Relaxed structures: Ag3Sn with Zn on 4 of 18 Ag sites

The cell and atoms relaxed within their starting symmetry. The learned potential PET-MAD chose the sites of any additives.

The crystal (Ag14Sn6Zn4), relaxed in r2SCAN:
24
Lattice="7.043 -0.069 0.1113 3.1684 6.9358 0.1018 0.6986 1.647 9.112" pbc="T T T"
Ag 4.503 5.036 0.375
Ag 2.275 3.141 0.604
Sn 6.413 2.814 1.152
Zn 4.095 0.998 1.287
Ag 1.341 0.661 1.835
Sn 9.25 5.688 2.185
Ag 6.37 5.487 2.582
Ag 4.168 3.535 2.849
Ag 8.355 3.205 3.492
Ag 6.195 1.315 3.718
Sn 3.211 1.06 4.132
Zn 4.113 6.129 4.319
Ag 8.387 5.809 4.974
Sn 6.091 3.991 5.18
Ag 3.18 3.715 5.588
Zn 0.927 1.907 5.816
Ag 5.218 1.476 6.452
Ag 6.175 6.534 6.766
Sn 3.266 6.313 7.142
Ag 8.028 4.367 7.488
Ag 5.175 4.056 7.988
Sn 2.904 2.22 8.122
Ag 6.98 1.877 8.698
Zn 7.964 6.959 8.954
